Relaxed structures from a DFT study of Y on Ga's site at the antiphase boundary on (110) in GaP (F-43m); after sliding sideways from the ideal structure

They can include metastable forms, forms that only their symmetry keeps from distorting, and reference structures, such as a clean host or a free molecule. Many lattices were held, and may come from another functional. Learned potentials proposed many of the starting structures, and made any amorphous part.

A periodic cell with the fault and a point defect at one site (107 Ga, 108 P and 1 Y atoms), relaxed in r2SCAN:
216
Lattice="0 10.9329 0 -11.5961 0 0 0 0 34.8195" pbc="T T T"
Ga -5.801 2.917 0.938
P -7.724 4.287 0.917
P -3.879 4.287 0.917
P -0.003 4.298 0.934
Ga -9.665 8.406 0.946
Ga -5.801 8.43 0.934
Ga -1.937 8.406 0.946
P -7.741 9.782 0.931
P -3.862 9.782 0.931
P -0.003 9.774 0.89
Ga -9.667 2.934 0.953
Ga -1.936 2.934 0.952
Ga -0.003 0.191 2.812
Ga -7.696 5.679 2.812
Ga -3.906 5.679 2.812
Ga -0.003 5.674 2.85
Ga -7.734 0.202 2.864
Ga -3.868 0.202 2.864
P -9.666 1.574 2.912
P -5.801 1.566 2.897
P -1.937 1.574 2.912
P -9.639 7.003 2.864
P -1.964 7.003 2.864
P -5.801 7.079 2.874
P -0.003 9.568 4.572
Ga -5.801 2.944 4.836
Ga -9.613 3.043 4.799
Ga -1.989 3.043 4.798
P -0.003 4.331 4.783
P -7.687 4.368 4.753
P -3.916 4.368 4.753
Ga -9.619 8.348 4.815
Ga -1.983 8.348 4.815
Ga -5.801 8.428 4.843
P -7.74 9.784 4.793
P -3.863 9.783 4.793
Y -0.001 0.334 6.558
Ga -7.69 0.072 6.825
Ga -3.911 0.071 6.825
P -5.8 1.493 6.766
P -9.377 1.733 6.781
P -2.223 1.732 6.78
Ga -7.719 5.544 6.809
Ga -3.882 5.544 6.809
Ga -0.003 5.553 6.807
P -9.653 6.948 6.773
P -1.948 6.948 6.773
P -5.801 6.98 6.77
Ga -0.002 9.402 8.63
P -5.801 2.577 8.695
P -9.63 2.655 8.748
P -1.971 2.655 8.749
Ga -7.7 4.047 8.698
Ga -3.902 4.047 8.698
Ga -0.003 4.028 8.667
P -9.65 8.009 8.713
P -1.95 8.01 8.713
P -5.8 8.061 8.7
Ga -7.747 9.457 8.669
Ga -3.853 9.457 8.669
Ga -9.672 1.127 10.621
Ga -5.799 1.13 10.616
Ga -1.926 1.127 10.621
Ga -9.647 6.585 10.631
Ga -5.799 6.639 10.646
Ga -1.951 6.585 10.631
P -0.001 10.689 10.649
P -0.001 5.249 10.683
P -7.701 5.258 10.711
P -3.897 5.258 10.71
P -7.735 10.709 10.67
P -3.864 10.709 10.67
P -9.664 2.518 12.554
P -5.798 2.504 12.559
P -1.933 2.518 12.554
Ga -7.723 3.875 12.606
Ga -3.874 3.875 12.606
Ga 0 3.883 12.595
P -9.665 7.991 12.552
P -5.798 8.012 12.573
P -1.931 7.992 12.552
Ga -7.738 9.362 12.599
Ga -3.859 9.362 12.599
Ga 0 9.365 12.591
Ga -5.797 1.147 14.504
Ga -9.665 1.158 14.502
Ga -1.929 1.158 14.502
P -7.73 5.256 14.518
P -3.865 5.256 14.518
P 0.001 5.257 14.513
Ga -9.663 6.623 14.494
Ga -5.797 6.622 14.5
Ga -1.932 6.624 14.494
P -7.735 10.726 14.521
P -3.86 10.726 14.521
P 0.001 10.724 14.52
P -9.663 2.526 16.439
P -5.796 2.523 16.438
P -1.93 2.526 16.44
Ga -11.594 3.893 16.439
Ga -7.729 3.891 16.441
Ga -3.864 3.891 16.441
P -9.663 7.988 16.437
P -5.797 7.989 16.44
P -1.93 7.988 16.437
Ga -11.595 9.356 16.44
Ga -7.731 9.354 16.439
Ga -3.862 9.354 16.439
Ga -9.661 1.157 18.377
Ga -5.796 1.157 18.377
Ga -1.93 1.157 18.377
P -11.594 5.26 18.362
P -7.728 5.259 18.363
P -3.863 5.259 18.363
Ga -9.661 6.623 18.377
Ga -5.796 6.624 18.379
Ga -1.93 6.623 18.377
P -11.594 10.725 18.361
P -7.729 10.725 18.36
P -3.863 10.725 18.36
P -9.661 2.524 20.32
P -5.796 2.523 20.32
P -1.931 2.524 20.32
Ga -11.594 3.889 20.28
Ga -7.728 3.889 20.28
Ga -3.864 3.889 20.281
P -9.661 7.991 20.319
P -5.796 7.992 20.321
P -1.931 7.991 20.319
Ga -11.594 9.357 20.28
Ga -7.729 9.357 20.28
Ga -3.863 9.357 20.28
P -11.594 5.247 22.199
P -7.728 5.247 22.2
P -3.863 5.247 22.2
P -11.594 10.714 22.199
P -7.729 10.714 22.2
P -3.863 10.714 22.2
Ga -9.661 1.139 22.252
Ga -5.796 1.139 22.252
Ga -1.931 1.139 22.252
Ga -9.661 6.606 22.251
Ga -5.796 6.606 22.252
Ga -1.931 6.606 22.251
P -9.66 2.592 24.169
P -5.795 2.591 24.169
P -1.93 2.592 24.169
Ga -11.593 4.008 24.208
Ga -7.727 4.008 24.208
Ga -3.863 4.008 24.208
P -9.661 8.057 24.169
P -5.795 8.057 24.169
P -1.93 8.057 24.169
Ga -11.593 9.474 24.206
Ga -7.728 9.474 24.208
Ga -3.862 9.474 24.208
Ga -11.594 0.086 26.048
Ga -7.729 0.085 26.052
Ga -3.863 0.085 26.052
P -9.661 1.503 26.091
P -5.796 1.502 26.091
P -1.93 1.503 26.091
Ga -11.594 5.552 26.052
Ga -7.728 5.552 26.052
Ga -3.864 5.552 26.052
P -9.661 6.969 26.091
P -5.796 6.97 26.092
P -1.93 6.969 26.091
Ga -9.662 2.954 28.007
Ga -5.797 2.953 28.007
Ga -1.932 2.954 28.008
Ga -9.662 8.421 28.006
Ga -5.797 8.423 28.007
Ga -1.932 8.421 28.006
P -11.595 4.312 28.062
P -7.729 4.312 28.061
P -3.865 4.312 28.061
P -11.595 9.78 28.056
P -7.73 9.78 28.062
P -3.864 9.781 28.062
P -9.664 1.572 29.943
P -5.798 1.569 29.942
P -1.933 1.572 29.943
P -9.663 7.036 29.939
P -5.798 7.038 29.941
P -1.933 7.036 29.939
Ga -7.732 0.205 29.982
Ga -3.865 0.205 29.982
Ga 0 0.206 29.972
Ga -7.73 5.672 29.978
Ga -3.867 5.672 29.978
Ga 0 5.672 29.98
Ga -9.665 2.943 31.884
Ga -5.799 2.938 31.883
Ga -1.934 2.943 31.884
P -7.731 4.305 31.899
P -3.868 4.305 31.899
P -0.001 4.307 31.903
Ga -9.665 8.401 31.882
Ga -5.8 8.405 31.884
Ga -1.934 8.401 31.882
P -7.734 9.767 31.903
P -3.865 9.767 31.903
P -0.001 9.765 31.886
Ga -7.739 0.206 33.822
Ga -3.862 0.206 33.822
Ga -0.003 0.207 33.796
P -9.668 1.576 33.824
P -5.801 1.561 33.817
P -1.934 1.575 33.824
Ga -7.731 5.67 33.822
Ga -3.87 5.67 33.822
Ga -0.003 5.67 33.829
P -9.665 7.037 33.826
P -5.801 7.042 33.827
P -1.936 7.037 33.826

A periodic cell with the fault and a point defect at one site (107 Ga, 108 P and 1 Y atoms), relaxed in r2SCAN:
216
Lattice="0 10.9329 0 -11.5961 0 0 0 0 34.8195" pbc="T T T"
P -7.741 4.349 0.946
P -3.861 4.349 0.946
P -0.003 4.342 0.945
Ga -5.801 8.467 0.932
P -7.742 9.81 0.934
P -3.859 9.81 0.934
Ga -9.67 2.97 0.956
Ga -5.801 2.987 0.964
Ga -1.933 2.97 0.956
Ga -9.679 8.447 0.975
Ga -1.923 8.447 0.975
P -0.003 9.825 1.003
Ga -7.729 5.76 2.842
Ga -3.872 5.76 2.842
Ga -7.736 0.233 2.864
Ga -3.866 0.233 2.864
P -9.669 1.595 2.892
P -5.801 1.59 2.89
P -1.933 1.595 2.891
Ga -0.003 5.734 2.853
P -9.679 7.11 2.939
P -5.8 7.11 2.867
P -1.922 7.111 2.939
Ga -0.003 0.202 3.002
Ga -9.617 3.063 4.74
Ga -1.984 3.062 4.74
P -7.685 4.381 4.734
P -3.917 4.381 4.734
Ga -5.801 2.956 4.822
P -0.003 4.346 4.756
Ga -5.801 8.446 4.826
P -7.739 9.792 4.778
P -3.863 9.792 4.778
Ga -9.736 8.512 4.895
Ga -1.865 8.514 4.895
P -0.002 9.958 5.062
P -9.38 1.694 6.661
P -2.222 1.695 6.662
P -9.647 6.943 6.749
P -1.955 6.943 6.748
Ga -7.69 0.063 6.794
Ga -3.912 0.064 6.793
P -5.801 1.487 6.758
Ga -7.716 5.552 6.77
Ga -3.885 5.552 6.77
Ga -0.003 5.558 6.771
P -5.8 6.986 6.752
Y -0.003 0.624 7.507
Ga -0.003 9.091 8.543
Ga -0.003 4.014 8.612
Ga -7.752 9.444 8.647
Ga -3.851 9.444 8.647
P -9.608 2.624 8.658
P -5.801 2.561 8.683
P -1.995 2.625 8.66
Ga -7.676 4.05 8.657
Ga -3.926 4.05 8.657
P -9.587 7.903 8.731
P -2.015 7.903 8.731
P -5.801 8.051 8.687
P -0.003 10.664 10.526
Ga -9.657 1.108 10.585
Ga -5.801 1.113 10.605
Ga -1.946 1.108 10.585
Ga -9.631 6.505 10.643
Ga -1.971 6.506 10.643
Ga -5.801 6.611 10.625
P -7.686 5.199 10.706
P -3.916 5.2 10.706
P -0.003 5.19 10.66
P -7.731 10.684 10.655
P -3.871 10.683 10.655
P -9.666 2.487 12.528
P -1.935 2.487 12.528
P -9.668 7.964 12.524
P -1.933 7.964 12.524
Ga -0.002 9.34 12.512
P -5.8 2.459 12.565
Ga -7.715 3.833 12.604
Ga -3.885 3.833 12.604
Ga -0.003 3.848 12.582
P -5.801 7.983 12.556
Ga -7.738 9.335 12.584
Ga -3.863 9.335 12.584
Ga -9.669 1.128 14.479
Ga -5.8 1.11 14.508
Ga -1.931 1.127 14.48
P -7.736 5.235 14.503
P -3.864 5.235 14.503
P -0.002 5.233 14.495
Ga -9.67 6.606 14.481
Ga -5.8 6.598 14.489
Ga -1.93 6.607 14.481
P -7.74 10.694 14.51
P -3.86 10.694 14.51
P -0.002 10.692 14.465
P -9.667 2.503 16.418
P -5.8 2.505 16.429
P -1.933 2.503 16.418
Ga -7.735 3.873 16.43
Ga -3.865 3.873 16.43
Ga -0.002 3.874 16.426
P -9.668 7.967 16.425
P -5.8 7.968 16.429
P -1.932 7.967 16.426
Ga -7.735 9.332 16.434
Ga -3.864 9.332 16.434
Ga -0.002 9.338 16.408
P -0.002 10.709 18.336
Ga -9.666 1.143 18.365
Ga -5.8 1.144 18.373
Ga -1.934 1.143 18.365
P -7.734 5.243 18.353
P -3.866 5.243 18.353
P -0.002 5.241 18.35
Ga -9.667 6.608 18.371
Ga -5.8 6.607 18.373
Ga -1.933 6.608 18.371
P -7.733 10.71 18.351
P -3.867 10.71 18.351
P -9.665 2.512 20.31
P -5.8 2.514 20.316
P -1.934 2.512 20.31
Ga -7.733 3.88 20.278
Ga -3.866 3.88 20.278
Ga -0.002 3.879 20.276
P -9.666 7.982 20.312
P -5.8 7.981 20.314
P -1.934 7.982 20.312
Ga -7.733 9.348 20.277
Ga -3.867 9.348 20.277
Ga -0.002 9.349 20.269
P -7.733 5.243 22.196
P -3.866 5.243 22.196
P -0.001 5.243 22.194
P -7.732 10.71 22.196
P -3.867 10.709 22.196
P -0.001 10.709 22.192
Ga -9.665 1.136 22.251
Ga -5.8 1.136 22.255
Ga -1.934 1.136 22.251
Ga -9.666 6.604 22.252
Ga -5.8 6.603 22.253
Ga -1.933 6.604 22.252
P -9.665 2.594 24.167
P -5.8 2.595 24.17
P -1.934 2.594 24.168
Ga -7.733 4.013 24.211
Ga -3.866 4.013 24.211
Ga -0.002 4.013 24.21
P -9.665 8.061 24.169
P -5.8 8.06 24.168
P -1.934 8.061 24.169
Ga -7.732 9.479 24.212
Ga -3.867 9.479 24.212
Ga -0.002 9.479 24.211
Ga -7.731 0.096 26.056
Ga -3.866 0.096 26.056
Ga -0.001 0.095 26.059
P -9.665 1.514 26.095
P -5.799 1.515 26.097
P -1.933 1.514 26.095
Ga -7.732 5.562 26.056
Ga -3.865 5.562 26.056
Ga -0.001 5.562 26.055
P -9.665 6.981 26.097
P -5.799 6.98 26.095
P -1.933 6.981 26.097
Ga -9.665 2.971 28.014
Ga -5.799 2.972 28.016
Ga -1.933 2.971 28.014
Ga -9.665 8.439 28.017
Ga -5.799 8.438 28.013
Ga -1.933 8.439 28.017
P -7.733 4.332 28.07
P -3.865 4.332 28.07
P -0.001 4.333 28.069
P -7.732 9.798 28.069
P -3.867 9.798 28.069
P -0.001 9.799 28.076
P -5.799 7.06 29.949
Ga -7.732 0.228 29.991
Ga -3.867 0.228 29.991
Ga -0.001 0.225 30.003
P -9.666 1.593 29.951
P -5.799 1.595 29.953
P -1.933 1.593 29.951
Ga -7.733 5.695 29.991
Ga -3.865 5.695 29.991
Ga -0.001 5.697 29.99
P -9.665 7.064 29.956
P -1.934 7.064 29.957
Ga -9.668 2.967 31.892
Ga -5.8 2.969 31.896
Ga -1.932 2.967 31.892
P -7.735 4.333 31.913
P -3.865 4.333 31.913
P -0.002 4.334 31.912
Ga -9.667 8.434 31.904
Ga -5.8 8.433 31.891
Ga -1.933 8.434 31.904
P -7.733 9.8 31.915
P -3.868 9.8 31.915
P -0.002 9.802 31.936
Ga -7.736 0.245 33.836
Ga -3.866 0.245 33.836
P -9.669 1.608 33.834
P -5.801 1.613 33.841
P -1.932 1.608 33.834
Ga -7.737 5.706 33.837
Ga -3.864 5.706 33.836
Ga -0.002 5.703 33.838
P -9.669 7.075 33.849
P -5.801 7.071 33.83
P -1.932 7.075 33.849
Ga -0.002 0.236 33.874

A periodic cell with the fault and a point defect at one site (107 Ga, 108 P and 1 Y atoms), relaxed in r2SCAN:
216
Lattice="0 10.9329 0 -11.5961 0 0 0 0 34.8195" pbc="T T T"
Ga -9.666 2.95 0.866
Ga -5.801 2.948 0.948
Ga -1.935 2.948 0.948
P -7.731 4.319 0.92
P -3.868 4.313 0.932
P -0.004 4.319 0.919
Ga -9.666 8.416 0.93
Ga -5.77 8.422 0.906
Ga -1.965 8.42 0.906
P -7.712 9.751 0.889
P -3.867 9.812 0.908
P -0.023 9.751 0.889
P -9.668 1.47 2.69
Ga -7.717 0.168 2.808
Ga -0.022 0.168 2.808
Ga -7.701 5.744 2.805
Ga -0.035 5.742 2.807
Ga -3.869 0.215 2.857
P -5.807 1.577 2.895
P -1.931 1.577 2.895
Ga -3.868 5.69 2.852
P -9.667 7.065 2.883
P -5.775 7.095 2.864
P -1.961 7.093 2.865
Ga -5.775 2.976 4.829
Ga -1.96 2.975 4.829
P -3.867 4.329 4.779
P -7.569 4.477 4.756
P -0.162 4.472 4.757
Ga -9.667 8.425 4.839
Ga -5.806 8.43 4.843
Ga -1.933 8.43 4.843
P -11.594 9.795 4.783
P -7.741 9.795 4.783
P -3.869 9.791 4.789
Y -9.661 2.88 4.938
Ga -3.869 0.093 6.804
P -5.804 1.514 6.76
P -1.935 1.514 6.76
Ga -3.869 5.549 6.805
Ga -7.713 5.573 6.824
Ga -0.024 5.572 6.823
P -9.667 6.973 6.767
P -5.791 6.986 6.794
P -1.946 6.986 6.793
Ga -7.667 0.01 6.854
Ga -0.072 0.009 6.854
P -9.668 1.293 7.076
P -5.802 2.585 8.695
P -1.934 2.585 8.695
Ga -11.589 3.993 8.664
Ga -7.743 3.993 8.664
Ga -3.868 4.002 8.654
P -5.761 8.034 8.735
P -1.974 8.034 8.734
P -9.666 8.056 8.695
Ga -7.692 9.422 8.694
Ga -0.045 9.422 8.694
Ga -3.868 9.492 8.67
P -9.666 2.564 8.837
Ga -5.804 1.135 10.621
Ga -1.931 1.136 10.621
Ga -9.665 6.601 10.616
Ga -5.785 6.579 10.637
Ga -1.949 6.579 10.637
Ga -9.665 1.131 10.72
P -7.733 5.239 10.674
P -3.867 5.211 10.684
P -0.002 5.239 10.674
P -7.732 10.704 10.681
P -3.867 10.719 10.681
P -0.003 10.704 10.682
P -9.664 2.523 12.622
P -5.804 2.514 12.559
P -1.928 2.514 12.559
Ga -7.731 3.886 12.603
Ga -3.866 3.867 12.605
Ga -0.001 3.886 12.603
P -9.664 7.983 12.552
P -5.795 7.98 12.559
P -1.937 7.98 12.559
Ga -7.728 9.345 12.598
Ga -0.004 9.345 12.599
Ga -3.866 9.35 12.595
Ga -9.663 1.146 14.54
Ga -5.801 1.147 14.5
Ga -1.929 1.147 14.5
P -3.865 5.249 14.517
P -7.729 5.257 14.519
P -0.002 5.258 14.519
Ga -9.663 6.619 14.498
Ga -5.794 6.618 14.504
Ga -1.936 6.618 14.504
P -7.731 10.714 14.521
P -3.865 10.72 14.515
P 0 10.714 14.521
P -5.798 2.518 16.436
P -1.931 2.519 16.437
Ga -7.729 3.887 16.44
Ga -3.864 3.884 16.439
Ga 0 3.886 16.44
P -9.662 7.985 16.437
P -5.794 7.985 16.441
P -1.934 7.986 16.441
Ga -7.728 9.348 16.442
Ga 0 9.349 16.442
Ga -3.864 9.354 16.439
P -9.662 2.522 16.462
Ga -9.661 1.152 18.391
Ga -5.797 1.154 18.376
Ga -1.93 1.154 18.376
P -7.728 5.257 18.359
P -3.863 5.254 18.359
P 0.001 5.257 18.359
Ga -9.662 6.619 18.376
Ga -5.794 6.619 18.378
Ga -1.933 6.62 18.378
P -11.594 10.722 18.36
P -7.729 10.721 18.36
P -3.864 10.724 18.358
P -9.66 2.525 20.325
P -5.795 2.523 20.317
P -1.929 2.523 20.317
Ga -11.594 3.888 20.278
Ga -7.727 3.888 20.278
Ga -3.862 3.887 20.278
P -9.66 7.989 20.316
P -5.794 7.989 20.317
P -1.93 7.989 20.317
Ga -11.594 9.353 20.278
Ga -7.727 9.353 20.278
Ga -3.862 9.355 20.277
Ga -5.794 1.139 22.249
Ga -1.928 1.139 22.249
P -11.593 5.249 22.194
P -7.726 5.249 22.194
P -3.862 5.247 22.195
Ga -9.66 6.606 22.249
Ga -5.793 6.606 22.25
Ga -1.93 6.606 22.25
P -11.592 10.714 22.194
P -7.727 10.714 22.194
P -3.862 10.715 22.194
Ga -9.66 1.138 22.252
P -9.66 2.594 24.16
P -5.795 2.594 24.162
P -1.929 2.594 24.163
Ga -11.593 4.01 24.202
Ga -7.727 4.01 24.202
Ga -3.862 4.009 24.203
P -9.66 8.06 24.162
P -5.794 8.06 24.162
P -1.93 8.06 24.162
Ga -11.593 9.476 24.203
Ga -7.727 9.476 24.203
Ga -3.862 9.478 24.203
Ga -11.594 0.09 26.043
Ga -7.728 0.091 26.043
Ga -3.863 0.091 26.044
Ga -11.594 5.557 26.043
Ga -7.728 5.557 26.043
Ga -3.863 5.555 26.045
P -9.661 1.507 26.08
P -5.796 1.507 26.085
P -1.93 1.507 26.085
P -9.661 6.972 26.084
P -5.795 6.972 26.084
P -1.931 6.972 26.084
Ga -9.662 2.963 27.987
Ga -5.797 2.96 28
Ga -1.93 2.96 28
Ga -9.661 8.427 27.997
Ga -5.795 8.427 27.996
Ga -1.933 8.427 27.996
P -7.728 9.783 28.05
P 0.001 9.783 28.05
P -11.595 4.321 28.052
P -7.729 4.32 28.052
P -3.864 4.317 28.054
P -3.864 9.787 28.053
P -9.662 1.573 29.91
P -5.799 1.575 29.933
P -1.93 1.575 29.933
P -9.662 7.047 29.932
P -5.795 7.046 29.93
P -1.934 7.046 29.93
Ga -7.729 0.209 29.968
Ga -3.865 0.213 29.972
Ga 0 0.209 29.968
Ga -7.729 5.684 29.969
Ga -3.864 5.678 29.972
Ga 0 5.684 29.969
Ga -9.664 2.948 31.837
Ga -5.803 2.948 31.872
Ga -1.929 2.948 31.871
P -7.732 4.314 31.885
P -3.866 4.303 31.888
P 0.001 4.314 31.885
Ga -9.664 8.412 31.877
Ga -5.795 8.413 31.871
Ga -1.937 8.413 31.872
P -7.729 9.775 31.89
P -3.866 9.783 31.894
P -0.002 9.775 31.889
Ga -7.731 0.218 33.807
Ga -3.867 0.236 33.807
Ga -0.003 0.218 33.807
P -9.665 1.583 33.761
P -5.804 1.592 33.817
P -1.93 1.592 33.816
Ga -7.729 5.678 33.81
Ga -3.867 5.663 33.811
Ga -0.005 5.679 33.81
P -9.665 7.041 33.814
P -5.79 7.037 33.803
P -1.944 7.036 33.803

A periodic cell with the fault and a point defect at one site (107 Ga, 108 P and 1 Y atoms), relaxed in r2SCAN:
216
Lattice="0 10.9329 0 -11.5961 0 0 0 0 34.8195" pbc="T T T"
P -11.593 9.611 0.722
Ga -5.797 2.937 0.95
Ga -9.628 2.995 0.92
Ga -1.967 2.997 0.919
P -7.699 4.343 0.909
P -3.895 4.344 0.909
P 0.001 4.317 0.931
Ga -9.629 8.347 0.906
Ga -1.961 8.349 0.906
Ga -5.796 8.417 0.947
P -7.736 9.774 0.934
P -3.856 9.775 0.935
Ga -7.702 0.213 2.865
Ga -3.894 0.213 2.865
Y -0.005 0.194 2.878
P -5.798 1.576 2.906
P -9.474 1.743 2.91
P -2.127 1.749 2.91
Ga -11.594 5.675 2.864
Ga -7.72 5.681 2.859
Ga -3.872 5.682 2.859
P -9.656 7.036 2.899
P -1.934 7.037 2.898
P -5.796 7.059 2.899
P -11.593 4.328 4.796
P -7.692 4.37 4.818
P -3.9 4.371 4.819
Ga -5.795 8.434 4.847
P -7.736 9.782 4.792
P -3.853 9.782 4.792
Ga -9.616 3.025 4.881
Ga -5.796 2.961 4.85
Ga -1.976 3.027 4.882
Ga -9.621 8.35 4.892
Ga -1.967 8.351 4.892
P -11.592 9.598 5.012
Ga -7.732 0.087 6.805
Ga -3.859 0.087 6.805
P -9.656 1.518 6.767
P -5.795 1.501 6.768
P -1.934 1.518 6.766
Ga -11.593 5.546 6.817
Ga -7.684 5.551 6.849
Ga -3.906 5.552 6.85
P -9.63 6.925 6.81
P -1.959 6.926 6.81
P -5.795 7.004 6.793
Ga -11.593 0.104 6.881
P -9.656 2.589 8.701
P -5.795 2.563 8.707
P -1.933 2.589 8.701
Ga -11.593 4.002 8.66
Ga -7.711 3.99 8.672
Ga -3.878 3.991 8.671
P -9.659 8.061 8.704
P -5.795 8.082 8.716
P -1.931 8.061 8.704
Ga -11.593 9.485 8.705
Ga -7.732 9.486 8.662
Ga -3.858 9.486 8.662
Ga -9.661 1.14 10.623
Ga -5.795 1.125 10.625
Ga -1.929 1.141 10.624
Ga -9.661 6.607 10.62
Ga -5.795 6.61 10.62
Ga -1.929 6.607 10.62
P -11.593 5.247 10.668
P -7.727 5.248 10.671
P -3.864 5.248 10.671
P -11.593 10.715 10.708
P -7.733 10.712 10.677
P -3.856 10.712 10.677
P -5.795 2.524 12.549
P -9.661 2.528 12.553
P -1.93 2.528 12.553
Ga -11.593 3.893 12.591
Ga -7.727 3.892 12.592
Ga -3.864 3.892 12.592
P -9.661 7.986 12.557
P -5.795 7.99 12.555
P -1.929 7.986 12.558
Ga -11.594 9.351 12.615
Ga -7.73 9.352 12.594
Ga -3.86 9.352 12.594
Ga -9.661 1.158 14.495
Ga -5.795 1.157 14.492
Ga -1.931 1.158 14.495
P -11.593 5.258 14.512
P -7.727 5.258 14.513
P -3.864 5.257 14.513
Ga -9.66 6.62 14.498
Ga -5.795 6.623 14.496
Ga -1.931 6.619 14.498
P -11.594 10.727 14.524
P -7.729 10.725 14.51
P -3.863 10.725 14.51
P -9.66 2.523 16.433
P -5.796 2.522 16.432
P -1.931 2.524 16.433
Ga -11.593 3.889 16.433
Ga -7.728 3.889 16.434
Ga -3.864 3.889 16.434
P -9.661 7.99 16.434
P -5.795 7.991 16.433
P -1.931 7.99 16.434
Ga -11.594 9.356 16.44
Ga -7.728 9.357 16.432
Ga -3.862 9.357 16.432
Ga -9.66 1.156 18.371
Ga -5.795 1.155 18.371
Ga -1.93 1.156 18.371
P -11.593 5.258 18.353
P -7.727 5.258 18.354
P -3.864 5.258 18.354
Ga -9.66 6.622 18.371
Ga -5.795 6.623 18.371
Ga -1.931 6.622 18.371
P -11.594 10.725 18.357
P -7.728 10.725 18.354
P -3.862 10.725 18.354
P -9.661 2.524 20.312
P -5.796 2.522 20.312
P -1.931 2.524 20.312
Ga -11.594 3.888 20.272
Ga -7.728 3.888 20.272
Ga -3.864 3.888 20.272
P -9.661 7.989 20.312
P -5.796 7.99 20.312
P -1.931 7.989 20.312
Ga -11.594 9.353 20.272
Ga -7.729 9.354 20.272
Ga -3.863 9.354 20.272
Ga -9.662 1.137 22.244
Ga -5.797 1.137 22.244
Ga -1.932 1.137 22.244
P -7.729 5.246 22.19
P -3.865 5.246 22.19
P 0.001 5.246 22.191
Ga -9.662 6.603 22.244
Ga -5.797 6.605 22.244
Ga -1.932 6.603 22.244
P -7.73 10.712 22.19
P -3.864 10.712 22.191
P 0.001 10.713 22.187
P -9.663 2.59 24.158
P -5.798 2.588 24.159
P -1.933 2.59 24.158
Ga -7.729 4.006 24.198
Ga -3.866 4.005 24.198
Ga 0 4.006 24.199
P -9.663 8.056 24.158
P -5.798 8.057 24.159
P -1.933 8.056 24.158
Ga -7.731 9.473 24.199
Ga -3.865 9.473 24.199
Ga 0 9.473 24.193
Ga -7.732 0.084 26.043
Ga -3.865 0.084 26.043
Ga 0 0.087 26.03
Ga -7.73 5.551 26.04
Ga -3.868 5.551 26.039
Ga 0 5.55 26.042
P -9.664 1.503 26.081
P -5.798 1.5 26.082
P -1.933 1.503 26.081
P -9.663 6.966 26.079
P -5.799 6.969 26.081
P -1.934 6.966 26.079
Ga -9.663 2.958 27.996
Ga -5.799 2.953 27.997
Ga -1.935 2.958 27.996
P -7.73 4.314 28.049
P -3.869 4.314 28.049
Ga -9.664 8.416 27.994
Ga -5.799 8.42 27.998
Ga -1.934 8.416 27.994
P -0.001 9.774 28.03
P -0.001 4.315 28.052
P -7.733 9.776 28.051
P -3.865 9.776 28.051
Ga -0.001 0.207 29.937
P -9.665 1.572 29.927
P -5.799 1.559 29.925
P -1.933 1.572 29.927
P -9.663 7.034 29.929
P -5.799 7.04 29.934
P -1.935 7.034 29.929
Ga -7.736 0.204 29.969
Ga -3.862 0.204 29.969
Ga -7.729 5.669 29.969
Ga -3.869 5.669 29.969
Ga -0.001 5.67 29.975
P -0.001 9.77 31.843
Ga -9.663 2.934 31.875
Ga -5.798 2.918 31.868
Ga -1.934 2.934 31.876
P -7.721 4.288 31.881
P -3.876 4.288 31.881
P -0.001 4.297 31.894
Ga -9.662 8.405 31.87
Ga -5.799 8.423 31.868
Ga -1.935 8.405 31.87
P -7.736 9.778 31.895
P -3.862 9.778 31.895
Ga -7.732 0.207 33.826
Ga -3.863 0.207 33.826
Ga 0.001 0.198 33.759
P -9.664 1.577 33.825
P -5.798 1.571 33.826
P -1.931 1.577 33.825
Ga -7.699 5.67 33.787
Ga -3.897 5.671 33.787
Ga 0 5.669 33.816
P -9.638 7.002 33.786
P -1.957 7.003 33.786
P -5.798 7.068 33.806
